Relaxed structures: Pnma GaO2H(100) on Pnma AlO2H(100)

1 cell of GaO2H(100) on 1 of AlO2H(100), with [010] along [010]; the film is strained by −2.7% and −4.5% in the plane and +3.3% along its normal. The learned potential PET-MAD placed the film on the substrate, for up to three pairs of terminations. DFT then relaxed up to 6 Å on each side of the interface, with the rest of the substrate held and the rest of the film rigid, and the same atoms of each slab alone.

The interface (8 Al, 8 Ga, 16 H and 32 O atoms), relaxed in r2SCAN+rVV10:
64
Lattice="2.834 0 0 0 4.3595 0 0 0 51.2" pbc="T T F"
O 0.71 0.562 6.615
H 0.71 1.529 6.582
Al 2.126 4.172 7.62
O 0.709 3.039 8.029
O 2.126 0.897 9.062
Al 0.709 1.977 9.531
H 2.124 3.987 10.066
O 2.126 3.042 10.386
O 0.709 1.313 11.405
H 0.709 0.367 11.746
Al 2.126 2.384 12.241
O 0.709 3.457 12.755
O 2.126 1.278 13.732
Al 0.709 0.204 14.246
H 2.126 2.547 14.741
O 2.126 3.492 15.082
O 0.709 0.867 16.093
H 0.709 1.812 16.435
Al 2.126 4.155 16.93
O 0.709 3.082 17.444
O 2.126 0.902 18.421
Al 0.709 1.976 18.935
H 2.126 3.992 19.43
O 2.126 3.047 19.771
O 0.709 1.317 20.789
H 0.709 0.375 21.129
Al 2.126 2.387 21.631
O 0.709 3.459 22.14
O 2.125 1.278 23.123
Al 0.708 0.204 23.637
H 2.125 2.555 24.13
O 2.125 3.501 24.46
O 0.707 0.909 25.517
H 0.707 1.837 25.914
Ga 2.124 4.171 26.416
O 0.707 3.024 26.93
O 2.124 0.845 28.05
Ga 0.707 1.994 28.569
H 2.124 4.012 29.053
O 2.124 3.08 29.443
O 0.707 1.273 30.558
H 0.707 0.356 30.971
Ga 2.126 2.363 31.427
O 0.708 3.501 31.951
O 2.127 1.327 33.079
Ga 0.71 0.186 33.603
H 2.126 2.53 34.075
O 2.126 3.452 34.477
O 0.706 0.88 35.597
H 0.706 1.802 36
Ga 2.123 4.146 36.473
O 0.705 3.007 37.003
O 2.124 0.828 38.123
Ga 0.706 1.966 38.651
H 2.125 3.979 39.11
O 2.124 3.061 39.521
O 0.707 1.251 40.645
H 0.705 0.31 41.016
Ga 2.124 2.323 41.528
O 0.707 3.493 41.991
O 2.124 1.358 43.206
Ga 0.708 0.134 43.603
H 2.124 2.709 44.388
O 2.126 3.664 44.62

The strained slab of Pnma GaO2H(100) alone (8 Ga, 8 H and 16 O atoms), relaxed in r2SCAN+rVV10:
32
Lattice="2.834 0 0 0 4.3595 0 0 0 33.6" pbc="T T F"
O 0.708 0.671 7.22
H 0.708 1.629 7.428
Ga 2.125 4.205 8.235
O 0.708 2.982 8.642
O 2.126 0.843 9.847
Ga 0.709 2.012 10.309
H 2.126 4.024 10.838
O 2.126 3.081 11.2
O 0.707 1.273 12.319
H 0.707 0.357 12.732
Ga 2.125 2.364 13.188
O 0.708 3.502 13.712
O 2.127 1.328 14.84
Ga 0.71 0.186 15.364
H 2.126 2.531 15.836
O 2.126 3.452 16.238
O 0.706 0.881 17.358
H 0.706 1.802 17.761
Ga 2.122 4.147 18.234
O 0.705 3.008 18.764
O 2.123 0.829 19.884
Ga 0.706 1.967 20.412
H 2.125 3.979 20.871
O 2.124 3.061 21.282
O 0.707 1.251 22.406
H 0.705 0.31 22.777
Ga 2.124 2.324 23.289
O 0.707 3.493 23.752
O 2.124 1.359 24.967
Ga 0.708 0.135 25.364
H 2.124 2.71 26.149
O 2.125 3.664 26.381
